Relaxed structures from a DFT study of interstitial H near the interface of Si3N4 on the polar faces of Al0.25Ga0.75N

They can include metastable forms and reference structures, such as a clean host or a free molecule. Learned potentials proposed many of the starting structures, and made any amorphous part.

A periodic cell (Al20Ga55H22N146Si50, net moment 1 μB), relaxed in r2SCAN:
293
Lattice="11.4786 0 0 -0.4415 11.4701 0 -0.3003 -0.2072 23.7841" pbc="T T T"
H 7.258 10.325 0.007
N 10.191 1.204 0.465
N 0.037 6.633 0.532
N 9.169 4.41 0.672
N 6.984 1.986 0.769
N 3.826 2.718 0.827
N 0.743 3.524 0.831
N 6.082 5.03 0.759
N 2.121 8.9 0.826
N 10.557 9.683 0.804
N 4.296 11.083 0.768
N 1.63 0.421 0.93
N 3.095 5.808 0.936
N 8.297 7.372 0.906
N 5.236 8.044 0.896
N 7.46 10.427 0.991
Ga 8.735 2.5 1.233
Al 0.398 1.681 1.345
Ga 10.134 7.859 1.315
Al 9.243 10.971 1.296
Ga 6.528 0.284 1.41
Ga 3.352 0.897 1.428
Ga 5.682 3.192 1.389
Ga 2.572 4.1 1.448
Ga 10.946 4.875 1.392
Ga 7.829 5.572 1.433
Al 4.757 6.272 1.44
Ga 1.786 7.052 1.365
Al 0.836 10.191 1.395
Ga 6.98 8.635 1.525
Ga 3.896 9.333 1.485
N 8.784 2.515 3.243
N 9.222 10.939 3.213
N 0.351 1.756 3.262
N 5.655 3.323 3.347
N 10.959 4.848 3.304
N 10.098 7.843 3.274
N 0.862 10.079 3.304
N 6.517 0.213 3.355
N 3.484 0.958 3.374
N 2.569 4.059 3.396
N 7.818 5.543 3.353
N 4.819 6.332 3.363
N 1.73 7.115 3.362
N 6.942 8.615 3.433
N 3.893 9.322 3.41
Ga 1.678 0.447 3.91
Ga 10.091 1.24 3.933
Ga 6.99 2.016 3.922
Ga 9.196 4.286 3.942
Al 3.036 5.832 3.917
Ga 10.547 9.652 3.904
Ga 7.446 10.439 3.945
Ga 3.896 2.756 3.979
Ga 0.798 3.519 3.958
Al 6.08 5.058 3.964
Ga -0.039 6.612 3.982
Ga 8.326 7.34 3.954
Al 5.213 8.081 4.005
Al 2.133 8.858 3.985
Ga 4.337 11.147 4.024
N 6.097 5.043 5.85
N 2.993 5.846 5.842
N 10.557 9.658 5.848
N 1.689 0.465 5.883
N 10.09 1.223 5.887
N 6.979 1.964 5.894
N 3.888 2.753 5.922
N 0.768 3.545 5.913
N 9.248 4.295 5.893
N -0.037 6.56 5.935
N 8.326 7.337 5.883
N 5.19 8.133 5.886
N 2.164 8.853 5.888
N 7.398 10.475 5.888
N 4.359 11.133 5.976
Al 6.535 0.221 6.52
Ga 8.756 2.496 6.506
Ga 5.661 3.262 6.527
Ga 2.563 4.053 6.516
Al 10.976 4.803 6.515
Ga 7.866 5.55 6.486
Ga 4.77 6.323 6.51
Al 1.716 7.098 6.484
Ga 10.104 7.88 6.519
Ga 6.981 8.648 6.495
Al 3.891 9.368 6.516
Ga 0.835 10.149 6.539
Ga 9.203 10.905 6.531
Ga 3.446 0.968 6.556
Ga 0.377 1.738 6.551
H 8.773 9.16 7.355
N 6.53 0.218 8.427
N 8.751 2.508 8.449
N 10.988 4.788 8.412
N 7.821 5.555 8.425
N 1.725 7.096 8.376
N 3.912 9.331 8.408
N 3.417 1.003 8.52
N 0.415 1.704 8.524
N 5.625 3.286 8.486
N 2.607 4.008 8.478
N 4.821 6.315 8.471
N 10.115 7.9 8.484
N 6.921 8.623 8.46
N 0.841 10.194 8.515
N 9.211 10.938 8.509
Ga 9.194 4.316 9.025
Al 6.101 5.034 9.046
Ga -0.032 6.593 9.028
Ga 8.307 7.356 9.017
Al 5.202 8.088 9.031
Ga 10.087 1.255 9.114
Ga 6.975 2 9.087
Al 3.893 2.758 9.098
Ga 0.839 3.518 9.129
Ga 3.017 5.814 9.085
Ga 2.146 8.859 9.108
Ga 7.418 10.415 9.088
Ga 4.303 11.136 9.06
Al 1.713 0.456 9.164
Ga 10.559 9.698 9.194
N 9.188 4.315 10.948
N 6.123 5.003 10.94
N -0.02 6.641 10.95
N 8.337 7.382 10.924
N 5.2 8.088 10.916
N 3.897 2.766 10.998
N 2.959 5.842 11.033
N 7.424 10.414 11.046
N 4.257 11.051 11.001
N 1.681 0.455 11.09
N 10.064 1.302 11.058
N 7.033 1.982 11.059
N 0.813 3.496 11.129
N 2.172 8.807 11.077
N 10.553 9.757 11.21
Ga 10.961 4.866 11.526
Ga 6.457 0.17 11.588
Al 8.779 2.583 11.579
Ga 5.663 3.231 11.627
Ga 7.854 5.621 11.582
Ga 4.777 6.273 11.555
Ga 10.094 7.901 11.599
Ga 6.975 8.598 11.56
Al 3.92 9.27 11.606
Ga 3.47 0.97 11.707
Al 0.349 1.709 11.655
Al 1.666 7.071 11.675
Ga 2.599 4.059 11.78
Ga 9.125 11.029 11.755
Ga 0.938 10.119 11.868
H 0.227 1.511 13.232
H 3.713 1.125 13.285
N 6.086 0.011 13.419
N 8.933 2.949 13.385
N 6.972 8.285 13.447
N 10.785 5.203 13.452
N 8.066 5.773 13.497
N 5 6.113 13.451
N 1.388 7.153 13.546
N 9.986 7.819 13.492
N 4.05 8.696 13.555
N 5.569 3.145 13.723
N 2.946 4.278 13.653
N 9.015 -0.001 13.8
N 1.567 9.834 13.812
H 6.542 3.395 13.938
H -0.024 4.536 13.871
Si 9.139 4.569 13.934
H 4.253 9.631 13.95
Si 8.388 7.419 14.003
Si 5.481 7.622 14.04
Si -0.22 6.843 14.113
Si 4.549 4.659 14.208
H 0.437 2.652 14.291
Si 2.376 8.346 14.314
Si 5.597 1.346 14.445
H 9.314 10.974 14.351
Si 6.949 11.185 14.481
Si 8.831 1.724 14.564
N 0.544 3.391 15
N 7.252 1.387 15.142
Si 2.166 3.901 15.116
Si 0.888 10.607 15.106
N 1.517 0.809 15.372
N 10.662 10.651 15.528
N 9.195 4.323 15.602
N 3.363 2.741 15.704
N 8.457 7.86 15.71
N 4.65 0.467 15.767
N 10.087 1.839 15.766
N 5.681 7.658 15.752
N 6.58 10.179 15.785
N 4.702 4.839 15.941
N -0.39 6.795 15.866
Si 10.609 3.46 16.025
N 2.799 8.049 16.004
Si -0.108 0.811 16.132
Si 3.015 1.18 16.139
H 9.037 5.117 16.209
N 1.943 5.256 16.242
Si 7.028 8.591 16.292
Si 9.798 7.588 16.746
Si 4.363 7.932 16.745
N 1.276 10.026 16.747
Si 4.532 3.348 16.835
Si 5.261 10.867 16.775
H 6.419 2.071 16.922
Si 3.436 5.398 17.049
Si 0.493 5.754 17.001
Si -0.375 10.201 17.149
Si 2.5 9.168 17.449
N 4.237 9.579 17.383
N 11.068 4.211 17.466
N 5.692 2.371 17.577
H 6.804 6.047 17.688
N 2.585 1.355 17.786
N 10.292 8.919 17.791
N -0.153 0.319 17.858
N 9.392 6.436 17.938
N 4.047 6.704 17.949
N 6.847 0.124 18.028
N 7.076 8.77 18.005
N 3.486 4.008 18.05
H 2.025 0.62 18.19
N 0.6 6.749 18.439
H 8.741 2.14 18.494
Si 7.921 5.994 18.644
Si 7.365 10.362 18.732
Si 2.662 2.736 18.788
Si 10.055 3.888 18.904
Si 5.911 1.281 19.005
N 9.635 2.207 18.976
N 8.348 4.43 19.192
Si 10.561 6.514 19.221
N 2.1 8.851 19.186
Si 10.354 0.686 19.273
N 8.971 10.673 19.358
Si 10.103 9.298 19.494
Si 6.494 8.127 19.569
Si 4.267 6.281 19.671
N 4.971 -0.058 19.806
N 1.287 3.03 19.817
Si 1.599 7.27 19.791
N 10.922 4.98 19.93
N 3.8 2.308 19.977
N 5.418 4.907 20.014
N 2.558 5.862 20.126
N 7.492 6.864 20.098
N 4.886 7.926 20.122
N 6.392 2.481 20.227
N 9.895 7.772 20.168
N 6.632 9.757 20.169
Si 7.103 4.048 20.29
N 2.134 0.322 20.36
N -0.035 9.891 20.449
Si 1.71 10.066 20.431
Si 1.118 4.656 20.465
Si 3.766 0.747 20.645
Si 4.886 3.375 20.606
Si 4.775 9.741 20.653
Si 1.119 1.599 20.903
N 10.979 0.938 20.993
H -0.395 10.705 20.965
Si 8.689 7.376 21.318
N 0.7 7.372 21.412
H 0.159 8.236 21.371
N 3.131 9.88 21.526
Si 7.255 10.098 21.767
N 8.359 0.287 22.007
N 7.341 4.326 22.029
N 0.769 4.832 22.179
N 9.541 6.033 22.212
N 8.202 8.751 22.171
H 7.555 0.832 22.342
N 4.065 0.946 22.325
N 4.5 3.652 22.262
N 5.524 10.152 22.257
Si 9.799 1.261 22.367
N 1.66 2.299 22.389
N 10.101 3.04 22.37
H 5.465 6.146 22.387
Si -0.168 6.245 22.496
Si 8.951 4.408 22.682
Si 5.757 4.755 22.79
Si 4.041 10.831 22.804
Si 3.415 2.417 22.891
Si 0.363 3.353 22.892
H 1.899 8.669 23.588
H 10.204 9.452 23.563
H 7.939 7.321 23.679
H 4.962 7.894 23.659

A periodic cell (Al20Ga55H22N146Si50, charge +1), relaxed in HSE06:
293
Lattice="11.4786 0 0 -0.4415 11.4701 0 -0.3003 -0.2072 23.7841" pbc="T T T"
H 7.291 10.329 0.013
N 10.192 1.195 0.47
N 0.031 6.624 0.527
N 9.166 4.398 0.667
N 6.985 1.973 0.801
N 3.824 2.707 0.826
N 0.745 3.512 0.827
N 6.079 5.02 0.753
N 2.115 8.896 0.836
N 10.555 9.674 0.824
N 4.299 11.071 0.767
N 8.295 7.365 0.911
N 5.231 8.037 0.902
N 1.63 0.408 0.961
N 3.093 5.797 0.957
N 7.465 10.419 1.002
Ga 8.739 2.488 1.231
Al 0.398 1.671 1.348
Ga 10.131 7.849 1.318
Al 9.246 10.964 1.312
Ga 6.53 0.267 1.416
Ga 3.357 0.887 1.427
Ga 5.679 3.184 1.382
Ga 2.571 4.086 1.445
Ga 10.944 4.86 1.374
Ga 7.823 5.561 1.419
Al 4.757 6.262 1.439
Ga 1.783 7.045 1.353
Al 0.831 10.181 1.416
Ga 6.974 8.629 1.522
Ga 3.891 9.324 1.486
N 8.787 2.499 3.249
N 9.223 10.924 3.236
N 0.35 1.742 3.271
N 5.652 3.308 3.345
N 10.957 4.825 3.288
N 7.813 5.524 3.343
N 10.091 7.824 3.287
N 0.85 10.064 3.33
N 6.522 0.192 3.369
N 3.486 0.943 3.38
N 2.567 4.045 3.396
N 4.82 6.321 3.364
N 1.732 7.107 3.356
N 6.933 8.61 3.434
N 3.886 9.314 3.416
Ga 1.68 0.435 3.904
Ga 10.092 1.229 3.935
Ga 6.99 2.002 3.911
Ga 0.798 3.507 3.948
Ga 9.195 4.273 3.928
Al 3.037 5.82 3.899
Ga -0.027 6.581 3.946
Ga 8.299 7.321 3.927
Ga 10.538 9.632 3.916
Ga 3.895 2.746 3.973
Al 6.076 5.041 3.954
Al 5.204 8.071 4
Al 2.131 8.846 3.987
Ga 7.449 10.424 3.96
Ga 4.34 11.133 4.025
N 6.088 5.025 5.842
N 2.993 5.835 5.836
N 1.687 0.44 5.894
N 10.095 1.203 5.901
N 6.982 1.945 5.892
N 3.886 2.74 5.918
N 0.773 3.522 5.91
N 9.246 4.285 5.885
N -0.018 6.515 5.896
N 8.289 7.326 5.86
N 5.181 8.122 5.885
N 2.151 8.847 5.899
N 10.524 9.603 5.891
N 7.431 10.441 5.926
N 4.37 11.119 5.982
Ga 10.084 7.776 6.376
Al 6.551 0.201 6.524
Ga 3.456 0.955 6.541
Ga 0.385 1.724 6.545
Ga 8.753 2.485 6.489
Ga 5.659 3.244 6.516
Ga 2.565 4.043 6.504
Al 10.98 4.773 6.5
Ga 7.851 5.528 6.467
Ga 4.766 6.31 6.498
Al 1.718 7.083 6.469
Ga 6.965 8.632 6.483
Al 3.887 9.358 6.514
Ga 0.815 10.129 6.537
Ga 9.22 10.891 6.539
N 10.006 7.679 8.323
N 6.556 0.205 8.435
N 8.741 2.511 8.437
N 10.986 4.778 8.403
N 7.792 5.515 8.408
N 1.716 7.108 8.368
N 6.939 8.627 8.438
H 10.059 8.683 8.421
N 3.912 9.331 8.41
N 3.457 1.014 8.509
N 0.419 1.698 8.53
N 5.625 3.276 8.477
N 2.607 4.011 8.472
N 4.819 6.315 8.464
N 0.865 10.225 8.541
N 9.238 10.911 8.524
Ga 9.187 4.314 9.016
Al 6.083 5.017 9.043
Ga -0.017 6.569 9.012
Ga 8.219 7.295 9.004
Al 5.21 8.09 9.019
Ga 10.065 1.303 9.104
Ga 6.969 1.997 9.086
Al 3.903 2.771 9.094
Ga 0.845 3.521 9.126
Ga 3.018 5.818 9.081
Ga 2.159 8.857 9.125
Ga 7.431 10.399 9.108
Ga 4.325 11.131 9.059
Al 1.783 0.513 9.159
Ga 10.713 10.193 9.485
N 9.191 4.326 10.939
N 6.122 5.007 10.937
N -0.027 6.666 10.927
N 8.342 7.393 10.902
N 5.21 8.09 10.907
N 3.899 2.776 10.994
N 2.955 5.853 11.027
N 4.264 11.053 11
N 1.683 0.459 11.077
N 10.06 1.305 11.051
N 7.034 1.989 11.056
N 0.813 3.51 11.121
N 2.175 8.822 11.087
N 7.434 10.42 11.066
N 10.567 9.817 11.33
Ga 10.961 4.879 11.521
Ga 6.457 0.18 11.598
Al 0.351 1.722 11.646
Al 8.776 2.597 11.576
Ga 5.665 3.237 11.632
Ga 7.854 5.626 11.582
Ga 4.776 6.276 11.556
Ga 10.09 7.91 11.596
Ga 6.977 8.599 11.567
Al 3.933 9.269 11.605
Ga 3.481 0.982 11.702
Al 1.665 7.083 11.676
Ga 2.601 4.069 11.782
Ga 9.083 11.079 11.856
Ga 0.998 10.142 11.951
H 0.233 1.489 13.218
H 3.665 1.115 13.28
N 6.097 0.049 13.43
N 8.94 2.953 13.379
N 10.795 5.209 13.443
N 5.006 6.107 13.449
N 6.973 8.276 13.445
N 8.076 5.774 13.488
N 1.38 7.173 13.541
N 9.981 7.819 13.482
N 4.055 8.691 13.552
N 5.568 3.146 13.73
N 2.945 4.289 13.653
N 9.02 0.015 13.827
N 1.589 9.845 13.837
H 6.537 3.404 13.943
H -0.019 4.543 13.869
Si 9.153 4.574 13.926
Si 8.387 7.416 14.007
Si 5.483 7.615 14.042
H 4.259 9.621 13.952
Si -0.224 6.849 14.114
Si 4.544 4.659 14.217
H 0.45 2.651 14.306
Si 2.385 8.345 14.323
H 9.318 10.998 14.392
Si 5.613 1.371 14.472
Si 6.947 11.21 14.503
Si 8.838 1.751 14.582
N 0.551 3.401 14.997
Si 2.171 3.914 15.122
Si 0.897 10.614 15.128
N 7.264 1.405 15.163
N 1.523 0.815 15.382
N 10.671 10.66 15.532
N 9.204 4.321 15.589
N 3.369 2.752 15.699
N 8.457 7.862 15.708
N 4.659 0.485 15.769
N 10.104 1.848 15.766
N 5.682 7.662 15.75
N 6.58 10.187 15.787
N 4.693 4.846 15.945
N -0.397 6.796 15.86
Si 10.62 3.469 16.023
N 2.803 8.049 16.005
Si -0.098 0.816 16.144
Si 3.023 1.194 16.143
H 9.028 5.101 16.207
N 1.937 5.263 16.246
Si 7.027 8.597 16.291
Si 9.796 7.586 16.748
Si 4.368 7.936 16.748
Si 4.527 3.355 16.843
N 1.275 10.023 16.753
Si 5.261 10.875 16.782
H 6.413 2.073 16.936
Si 0.483 5.758 17.004
Si 3.428 5.404 17.055
Si -0.377 10.203 17.155
N 4.232 9.583 17.373
N 11.065 4.222 17.464
Si 2.502 9.164 17.452
N 5.678 2.37 17.581
H 6.805 6.053 17.691
N 2.585 1.367 17.784
N 10.287 8.919 17.787
N -0.151 0.319 17.861
N 9.395 6.432 17.937
N 4.045 6.711 17.95
N 6.833 0.128 18.031
N 7.071 8.775 18.003
N 3.484 4.015 18.056
H 2.033 0.627 18.19
N 0.595 6.755 18.434
H 8.725 2.152 18.556
Si 7.924 5.996 18.646
Si 7.357 10.368 18.73
Si 2.668 2.737 18.795
Si 10.057 3.895 18.904
Si 5.889 1.287 19.012
N 9.648 2.215 18.974
N 8.351 4.433 19.196
Si 10.562 6.518 19.224
N 2.104 8.847 19.183
Si 10.356 0.689 19.276
N 8.968 10.678 19.349
Si 10.097 9.301 19.488
Si 6.493 8.128 19.566
Si 4.265 6.282 19.671
N 4.972 -0.066 19.808
N 1.298 3.033 19.824
Si 1.595 7.268 19.785
N 10.929 4.984 19.928
N 3.817 2.292 19.968
N 5.415 4.908 20.025
N 2.555 5.864 20.121
N 7.489 6.863 20.095
N 4.887 7.929 20.117
N 6.393 2.487 20.224
N 9.887 7.776 20.166
N 6.632 9.755 20.168
Si 7.097 4.059 20.289
N 2.132 0.32 20.351
N -0.034 9.89 20.435
Si 1.711 10.064 20.422
Si 1.122 4.661 20.465
Si 3.764 0.732 20.649
Si 4.889 3.368 20.608
Si 4.776 9.741 20.65
Si 1.122 1.599 20.9
N 10.984 0.933 20.994
H -0.39 10.704 20.95
Si 8.682 7.373 21.316
H 0.14 8.22 21.345
N 0.687 7.361 21.395
N 3.132 9.888 21.517
Si 7.254 10.088 21.765
N 8.368 0.273 22.014
N 7.338 4.325 22.028
N 0.766 4.825 22.179
N 9.536 6.025 22.207
N 8.191 8.739 22.175
H 7.56 0.827 22.314
N 4.06 0.938 22.327
N 4.497 3.641 22.262
N 5.524 10.147 22.252
Si 9.805 1.25 22.369
N 1.66 2.292 22.39
N 10.101 3.029 22.376
H 5.451 6.14 22.389
Si -0.178 6.234 22.483
Si 8.949 4.4 22.677
Si 5.751 4.749 22.781
Si 4.044 10.826 22.799
Si 3.412 2.409 22.888
Si 0.361 3.343 22.887
H 1.884 8.684 23.6
H 10.207 9.452 23.586
H 7.944 7.324 23.685
H 4.956 7.881 23.667

A periodic cell (Al20Ga55H22N146Si50, net moment 1 μB), relaxed in HSE06:
293
Lattice="11.4786 0 0 -0.4415 11.4701 0 -0.3003 -0.2072 23.7841" pbc="T T T"
H 7.295 10.334 0.008
N 10.192 1.195 0.466
N 0.031 6.625 0.522
N 9.165 4.399 0.661
N 6.985 1.972 0.791
N 3.825 2.707 0.822
N 0.746 3.512 0.823
N 6.079 5.019 0.751
N 2.115 8.896 0.832
N 10.555 9.675 0.819
N 4.299 11.071 0.763
N 1.63 0.406 0.947
N 3.094 5.797 0.941
N 8.295 7.366 0.906
N 5.23 8.037 0.897
N 7.467 10.42 0.997
Ga 8.737 2.487 1.235
Al 0.4 1.669 1.346
Ga 10.132 7.851 1.321
Al 9.247 10.963 1.316
Ga 6.531 0.268 1.419
Ga 3.355 0.886 1.428
Ga 5.68 3.182 1.385
Ga 2.573 4.088 1.444
Ga 10.943 4.859 1.373
Ga 7.824 5.561 1.419
Al 4.755 6.262 1.439
Ga 1.786 7.045 1.353
Al 0.83 10.181 1.417
Ga 6.973 8.631 1.519
Ga 3.89 9.325 1.487
N 8.786 2.498 3.244
N 9.224 10.922 3.234
N 0.352 1.74 3.262
N 5.652 3.305 3.343
N 10.956 4.822 3.281
N 7.812 5.522 3.337
N 1.735 7.106 3.347
N 10.092 7.823 3.282
N 0.849 10.064 3.325
N 6.521 0.193 3.367
N 3.485 0.942 3.376
N 2.569 4.046 3.391
N 4.819 6.321 3.359
N 6.93 8.611 3.425
N 3.885 9.314 3.413
Ga 1.679 0.433 3.914
Ga 10.094 1.228 3.94
Ga 6.991 2.001 3.921
Ga 0.799 3.503 3.949
Ga 9.195 4.272 3.932
Al 3.036 5.82 3.907
Ga -0.026 6.578 3.946
Ga 8.297 7.321 3.926
Ga 10.539 9.631 3.93
Ga 3.894 2.744 3.977
Al 6.075 5.04 3.956
Al 5.204 8.071 4.002
Al 2.128 8.845 3.991
Ga 7.449 10.423 3.966
Ga 4.339 11.133 4.031
N 6.086 5.021 5.839
N 2.994 5.832 5.836
N 8.28 7.324 5.845
N 1.687 0.44 5.888
N 10.097 1.205 5.893
N 6.982 1.942 5.894
N 3.886 2.736 5.918
N 0.777 3.517 5.902
N 9.245 4.282 5.883
N -0.013 6.506 5.879
N 5.179 8.121 5.884
N 2.15 8.843 5.896
N 10.523 9.603 5.898
N 7.429 10.441 5.922
N 4.366 11.117 5.983
Ga 10.081 7.775 6.388
Al 6.55 0.197 6.533
Ga 8.757 2.481 6.502
Ga 5.658 3.242 6.522
Ga 2.564 4.04 6.51
Al 10.982 4.766 6.502
Ga 7.851 5.529 6.473
Ga 4.766 6.309 6.502
Al 1.712 7.08 6.471
Ga 6.968 8.63 6.487
Al 3.882 9.355 6.522
Ga 3.449 0.953 6.556
Ga 0.385 1.72 6.556
Ga 0.816 10.132 6.565
Ga 9.219 10.894 6.564
N 9.969 7.448 8.253
N 6.547 0.2 8.439
N 8.74 2.509 8.442
N 11.001 4.707 8.4
N 7.765 5.483 8.407
N 1.706 7.098 8.368
N 6.943 8.622 8.437
N 3.908 9.325 8.414
N 3.452 1.017 8.519
N 0.427 1.69 8.532
N 5.62 3.266 8.48
N 2.612 4.011 8.475
N 4.817 6.314 8.466
N 0.893 10.253 8.534
N 9.221 10.965 8.516
H 10.189 8.363 8.7
Ga 9.186 4.306 9.013
Al 6.072 5.006 9.045
Ga -0.02 6.494 9.007
Ga 8.21 7.265 8.999
Al 5.212 8.093 9.02
Ga 10.077 1.287 9.116
Ga 6.974 1.991 9.086
Al 3.901 2.767 9.098
Ga 0.855 3.492 9.132
Ga 3.015 5.822 9.08
Ga 2.132 8.865 9.123
Ga 7.454 10.404 9.103
Ga 4.318 11.129 9.06
Al 1.766 0.496 9.176
Ga 10.652 9.985 9.437
N 9.19 4.337 10.941
N 6.124 5.016 10.94
N -0.025 6.665 10.924
N 8.346 7.403 10.899
N 5.213 8.098 10.909
N 3.906 2.79 11
N 2.958 5.864 11.029
N 4.27 11.06 11.005
N 1.712 0.491 11.103
N 10.064 1.336 11.061
N 7.035 1.995 11.059
N 0.819 3.517 11.129
N 2.171 8.836 11.092
N 7.448 10.432 11.068
N 10.585 9.893 11.418
Ga 10.961 4.887 11.521
Ga 6.469 0.18 11.592
Al 8.778 2.609 11.576
Ga 5.672 3.247 11.63
Ga 7.861 5.641 11.577
Ga 4.779 6.286 11.552
Ga 10.108 7.971 11.565
Ga 6.987 8.613 11.559
Al 3.929 9.275 11.598
Ga 3.498 0.996 11.703
Al 0.355 1.731 11.655
Al 1.66 7.097 11.668
Ga 2.6 4.079 11.778
Ga 9.111 11.101 11.857
Ga 0.986 10.172 11.954
H 0.233 1.523 13.231
H 3.761 1.156 13.294
N 6.095 0.041 13.425
N 8.927 2.963 13.386
N 10.792 5.211 13.447
N 5.004 6.113 13.45
N 6.974 8.284 13.443
N 8.07 5.78 13.491
N 1.381 7.18 13.541
N 9.981 7.816 13.468
N 4.058 8.694 13.553
N 5.566 3.157 13.727
N 2.944 4.292 13.655
N 9.008 0.038 13.841
N 1.611 9.857 13.85
H 6.535 3.407 13.949
H -0.023 4.546 13.869
Si 9.147 4.582 13.926
H 4.263 9.626 13.945
Si 8.392 7.423 13.994
Si 5.486 7.621 14.036
Si -0.227 6.856 14.102
Si 4.544 4.664 14.211
H 0.444 2.66 14.3
Si 2.388 8.352 14.319
Si 5.581 1.368 14.444
H 9.307 11.014 14.389
Si 6.939 11.224 14.504
Si 8.82 1.759 14.585
N 0.55 3.401 15.003
Si 2.169 3.917 15.12
Si 0.9 10.618 15.13
N 7.238 1.417 15.16
N 1.518 0.82 15.385
N 10.672 10.662 15.535
N 9.202 4.332 15.592
N 3.365 2.753 15.701
N 5.683 7.665 15.748
N 8.459 7.872 15.703
N 4.647 0.481 15.768
N 10.092 1.855 15.772
N 6.576 10.193 15.787
N 4.692 4.847 15.944
N -0.396 6.802 15.857
Si 10.615 3.474 16.021
N 2.803 8.052 16.009
Si -0.106 0.821 16.138
Si 3.018 1.194 16.143
H 9.038 5.118 16.205
N 1.937 5.265 16.248
Si 7.028 8.602 16.282
Si 9.797 7.594 16.74
Si 4.369 7.939 16.745
Si 4.525 3.356 16.838
N 1.278 10.033 16.762
Si 5.256 10.878 16.776
H 6.399 2.063 16.918
Si 0.481 5.764 16.998
Si 3.429 5.406 17.052
Si -0.375 10.21 17.156
Si 2.503 9.166 17.449
N 4.235 9.584 17.377
N 11.061 4.227 17.463
N 5.677 2.368 17.576
H 6.803 6.059 17.686
N 2.583 1.369 17.786
N 10.289 8.923 17.786
N -0.155 0.326 17.86
N 9.394 6.441 17.933
N 4.047 6.712 17.949
N 6.834 0.131 18.029
N 7.073 8.778 17.998
N 3.486 4.017 18.056
H 2.024 0.633 18.187
N 0.595 6.757 18.433
H 8.732 2.155 18.534
Si 7.923 6.002 18.64
Si 7.357 10.37 18.725
Si 2.666 2.742 18.793
Si 10.055 3.9 18.9
Si 5.893 1.289 19.004
N 9.643 2.219 18.977
N 8.348 4.439 19.19
Si 10.56 6.522 19.219
N 2.105 8.848 19.183
Si 10.354 0.693 19.274
N 8.966 10.68 19.35
Si 10.097 9.304 19.485
Si 6.492 8.132 19.56
Si 4.264 6.285 19.667
N 4.972 -0.059 19.804
N 1.292 3.036 19.819
Si 1.594 7.27 19.783
N 10.925 4.988 19.925
N 3.808 2.3 19.973
N 5.414 4.912 20.022
N 2.554 5.866 20.12
N 7.488 6.866 20.091
N 4.887 7.932 20.115
N 6.39 2.492 20.217
N 9.886 7.78 20.164
N 6.631 9.759 20.163
Si 7.096 4.063 20.284
N 2.131 0.322 20.35
N -0.034 9.893 20.434
Si 1.711 10.066 20.419
Si 1.118 4.663 20.461
Si 3.764 0.736 20.647
Si 4.887 3.372 20.606
Si 4.776 9.746 20.645
Si 1.122 1.602 20.897
H -0.39 10.707 20.948
N 10.983 0.936 20.992
Si 8.681 7.375 21.311
H 0.14 8.222 21.345
N 0.686 7.363 21.394
N 3.133 9.891 21.513
Si 7.253 10.091 21.761
N 8.367 0.275 22.012
N 7.338 4.326 22.023
N 0.763 4.827 22.174
N 9.534 6.027 22.203
N 8.189 8.741 22.169
N 5.524 10.151 22.247
H 7.562 0.824 22.332
N 4.061 0.94 22.324
N 4.498 3.643 22.26
Si 9.805 1.251 22.37
N 1.661 2.295 22.384
N 10.101 3.03 22.372
H 5.454 6.139 22.386
Si -0.179 6.236 22.483
Si 8.949 4.401 22.675
Si 5.752 4.748 22.782
Si 4.045 10.828 22.798
Si 3.413 2.41 22.886
Si 0.361 3.345 22.884
H 1.884 8.686 23.597
H 10.207 9.454 23.582
H 7.945 7.322 23.681
H 4.952 7.881 23.662
